Relaxed surfaces of Ta2Ni2Mg2O9 (P-3c1)

Miller indices refer to the conventional cell with roughly a = 5.1 Å, c = 13.9 Å. A slab's termination, or an adsorbate's site, needn't be the most stable one. Unless it was free, the lattice is the bulk crystal's, which may come from another functional.

A (0001) slab (4 Mg, 4 Ni, 18 O and 4 Ta atoms), relaxed in r2SCAN:
30
Lattice="5.1375 0 0 -2.5688 4.4492 0 0 0 28.4903" pbc="T T F"
Ni 0 2.966 8.006
O 3.437 0.081 8.464
O 0.92 1.432 8.464
O 3.349 2.936 8.464
Ta 0 0 9.288
Mg 2.569 1.483 9.811
O 1.493 0.01 10.765
O 4.382 1.289 10.765
O 1.83 3.151 10.765
Mg 0 2.966 11.603
Ta 0 0 12.273
O 0.758 1.547 13.082
O -1.608 3.019 13.082
O 0.85 4.332 13.082
Ni 2.569 1.483 14.077
Ni 0 2.966 14.416
O 1.718 0.117 15.412
O 4.177 1.43 15.412
O 1.811 2.903 15.412
Ta 0 0 16.221
Mg 2.569 1.483 16.89
O 0.738 1.298 17.728
O -1.814 3.161 17.728
O 1.075 4.44 17.728
Mg 0 2.966 18.682
Ta 0 0 19.206
O -0.78 1.513 20.029
O 1.648 3.017 20.029
O -0.868 4.368 20.029
Ni 2.569 1.483 20.487

A (10-12) slab (12 Mg, 12 Ni, 54 O and 12 Ta atoms), relaxed in r2SCAN:
90
Lattice="5.1375 0 0 0 16.5174 0 0 0 27.3052" pbc="T T F"
O 1.587 5.225 7.545
O 0.981 13.483 7.545
Mg 0.015 6.099 8.277
Mg 2.554 14.358 8.277
O 4.257 4.292 8.61
O 3.45 12.551 8.61
O 3.448 6.946 8.825
O 4.258 15.205 8.825
Ta 2.59 5.082 9.055
Ta 5.116 13.34 9.055
Ni 0.027 2.883 9.564
Ni 2.542 11.142 9.564
O 0.727 1.033 9.87
O 1.106 6.413 9.884
O 1.841 9.291 9.87
O 1.463 14.672 9.884
O 1.81 3.543 10.01
O 0.759 11.802 10.01
Ni 2.466 1.72 10.628
Ta 2.6 7.679 10.561
Ni 0.103 9.978 10.628
Ta 5.107 15.938 10.561
O 3.306 5.704 11.017
O 4.4 13.963 11.017
O 3.395 0.044 11.2
O 4.127 2.777 11.24
O 4.311 8.303 11.2
O 3.579 11.036 11.24
Mg 0.005 6.344 11.563
Mg 2.563 14.602 11.563
Mg 2.541 4.166 11.973
Mg 0.028 12.425 11.973
O 1.651 7.608 12.275
O 0.918 15.867 12.275
O 1.714 2.135 12.413
O 0.855 10.394 12.413
O 0.691 4.694 12.556
O 1.878 12.953 12.556
Ta 5.1 2.708 12.902
Ta 2.607 10.967 12.902
Ni 2.535 0.392 13.159
Ni 0.034 8.651 13.159
O 4.362 6.809 13.569
O 3.345 15.068 13.569
O 4.362 1.188 13.737
O 3.63 3.999 13.653
O 3.345 9.447 13.737
O 4.076 12.258 13.653
Ni 2.535 7.606 14.147
Ni 0.034 15.864 14.147
Ta 5.099 5.29 14.404
Ta 2.607 13.549 14.404
O 0.691 3.304 14.749
O 1.878 11.563 14.749
O 1.714 5.863 14.893
O 0.855 14.122 14.893
O 1.651 0.39 15.031
O 0.918 8.648 15.031
Mg 2.541 3.832 15.333
Mg 0.028 12.091 15.333
Mg 0.005 1.654 15.743
Mg 2.563 9.913 15.743
O 4.127 5.221 16.065
O 3.395 7.954 16.106
O 3.579 13.479 16.065
O 4.311 16.213 16.106
O 3.306 2.294 16.289
O 4.4 10.553 16.289
Ta 2.6 0.319 16.745
Ni 2.466 6.278 16.678
Ta 5.107 8.578 16.745
Ni 0.103 14.537 16.678
O 1.81 4.455 17.295
O 0.759 12.713 17.295
O 1.106 1.585 17.422
O 0.728 6.965 17.436
O 1.463 9.844 17.422
O 1.841 15.224 17.436
Ni 0.027 5.115 17.741
Ni 2.542 13.374 17.741
Ta 2.59 2.916 18.251
Ta 5.116 11.175 18.251
O 3.448 1.052 18.481
O 4.258 9.311 18.481
O 4.257 3.706 18.695
O 3.45 11.965 18.695
Mg 0.014 1.899 19.029
Mg 2.554 10.157 19.029
O 1.587 2.773 19.76
O 0.981 11.032 19.76

A (10-10) slab (12 Mg, 12 Ni, 54 O and 12 Ta atoms), relaxed in r2SCAN:
90
Lattice="5.1375 0 0 0 13.9156 0 0 0 26.8952" pbc="T T F"
O 3.573 5.799 7.475
O 1.565 12.757 7.475
O 3.823 1.325 7.581
O 1.315 8.283 7.581
O 1.9 3.467 7.719
O 3.238 10.425 7.719
Mg 0.132 2.712 7.754
Ni 5.119 6.833 7.75
Mg 5.006 9.669 7.754
Ni 0.018 13.791 7.75
O 0.977 1.176 8.863
Ta 2.663 4.993 8.856
O 4.161 8.133 8.863
Ta 2.474 11.951 8.856
Ta 2.705 2.002 8.993
Ta 2.433 8.96 8.993
O 4.139 3.528 9.053
O 0.934 5.824 9.105
O 0.999 10.486 9.053
O 4.204 12.782 9.105
O 1.897 3.454 10.263
O 3.241 10.412 10.263
O 3.539 5.788 10.404
O 1.598 12.746 10.404
Ni 0.035 0.151 10.507
Mg 0.087 4.345 10.518
Ni 5.103 7.109 10.507
Mg 5.05 11.303 10.518
O 3.398 1.17 10.555
O 1.74 8.128 10.555
O 0.771 5.786 11.903
Ni 2.566 6.775 11.946
O 4.367 12.744 11.903
Ni 2.572 13.733 11.946
O 0.988 1.161 12.005
Mg 2.596 2.667 11.956
O 4.149 8.119 12.005
Mg 2.542 9.625 11.956
O 4.432 3.477 12.166
O 0.706 10.435 12.166
O 3.436 1.165 13.334
O 1.702 8.123 13.334
Ta 0.015 1.973 13.426
O 1.511 3.479 13.448
Ta 5.123 8.931 13.426
O 3.627 10.437 13.448
Ta 0.015 4.985 13.469
Ta 5.122 11.942 13.469
O 3.436 5.793 13.562
O 1.701 12.751 13.562
O 4.432 3.481 14.729
O 0.706 10.438 14.729
Ni 2.566 0.183 14.95
Mg 2.596 4.291 14.939
O 0.989 5.797 14.89
Ni 2.572 7.141 14.95
Mg 2.542 11.249 14.939
O 4.149 12.755 14.89
O 0.77 1.172 14.993
O 4.367 8.129 14.993
O 3.398 5.787 16.34
O 1.739 12.745 16.34
Mg 0.087 2.613 16.378
Ni 0.035 6.807 16.389
Mg 5.05 9.57 16.378
Ni 5.102 13.764 16.389
O 3.539 1.169 16.491
O 1.598 8.127 16.491
O 1.897 3.504 16.633
O 3.241 10.462 16.633
O 0.933 1.134 17.79
O 4.139 3.43 17.842
O 4.204 8.092 17.79
O 0.998 10.388 17.842
Ta 2.705 4.955 17.902
Ta 2.432 11.913 17.902
Ta 2.663 1.965 18.039
O 0.977 5.782 18.032
Ta 2.474 8.923 18.039
O 4.161 12.74 18.032
Ni 5.119 0.125 19.145
Mg 0.132 4.246 19.141
Ni 0.018 7.083 19.145
Mg 5.006 11.204 19.141
O 1.9 3.491 19.176
O 3.237 10.449 19.176
O 3.823 5.633 19.314
O 1.314 12.591 19.314
O 3.573 1.159 19.42
O 1.565 8.117 19.42

A (10-11) slab (12 Mg, 12 Ni, 54 O and 12 Ta atoms), relaxed in r2SCAN:
90
Lattice="5.1375 0 0 2.5688 14.6095 0 0 0 29.6364" pbc="T T F"
O 3.579 0.173 7.583
Mg 5.143 1.22 8.071
O 1.719 2.165 8.37
O 3.509 4.523 8.779
O 3.473 14.153 8.829
Ta 2.566 0.433 9.074
Ni 5.065 5.434 9.316
O 4.067 1.867 9.579
O 1.292 6.901 9.588
Ta 2.604 3.315 9.839
Ni 2.538 13.095 10.111
Mg 4.999 8.185 10.153
O 0.897 4.114 10.343
O 3.248 8.953 10.358
O 5.899 13.82 10.414
O 1.839 1.527 10.811
O 4.139 6.412 10.753
O 6.926 11.407 10.867
Ta 2.415 7.167 11.107
Mg 5.168 2.291 11.205
O 3.512 3.688 11.55
Ni 5.212 12.266 11.452
O 6.158 8.663 11.603
O 3.558 13.413 11.777
Ta 2.558 10.058 11.948
Ni 5.088 4.931 12.026
Mg 2.598 0.345 12.157
O 1.733 5.932 12.378
O 4.279 10.766 12.391
O 4.44 0.99 12.596
O 3.256 8.196 12.782
O 0.755 3.283 13.015
O 5.989 13.093 13.079
Ni 2.564 4.19 13.308
Mg 5.091 8.963 13.267
Ta 2.599 13.806 13.394
O 6.76 10.377 13.623
O 1.507 0.604 13.829
O 4.148 5.455 13.765
Mg 2.549 6.903 14.138
Ni 5.164 11.609 14.223
Ta 5.149 2.06 14.264
O 3.425 2.772 14.595
O 5.843 7.619 14.583
O 3.354 12.535 14.595
O 1.712 5.063 15.041
O 4.353 9.91 15.042
O 4.432 0.216 15.054
Ta 5.126 5.776 15.373
Ni 2.543 10.836 15.414
Mg 2.589 0.933 15.499
O 3.631 7.232 15.808
O 0.989 2.38 15.871
O 6.084 12.067 16.015
Ta 5.107 8.639 16.243
Ni 2.574 3.646 16.329
Mg 2.616 13.482 16.37
O 4.383 4.553 16.622
O 1.717 9.352 16.559
O 4.451 14.249 16.855
O 5.835 6.845 17.041
O 3.428 11.679 17.247
O 3.405 1.903 17.258
Mg 2.54 7.491 17.48
Ni 5.187 2.904 17.611
Ta 5.148 12.387 17.689
O 4.149 9.032 17.86
O 6.686 13.782 18.034
O 1.625 4.148 18.087
Ni 2.494 10.179 18.186
Mg 5.108 5.545 18.432
Ta 2.723 0.669 18.53
O 3.299 6.309 18.826
O 5.918 11.038 18.771
O 0.999 1.424 18.884
O 1.807 8.625 19.224
O 4.241 3.722 19.294
O 4.458 13.492 19.28
Ni 5.168 9.35 19.526
Mg 2.708 14.26 19.484
Ta 2.534 4.521 19.797
O 3.846 0.935 20.049
O 1.071 5.968 20.058
Ni 5.21 2.401 20.321
Ta 2.572 7.402 20.564
O 4.233 8.292 20.808
O 1.629 3.312 20.858
O 3.419 5.671 21.267
Mg 5.132 6.615 21.566
O 1.559 7.661 22.055
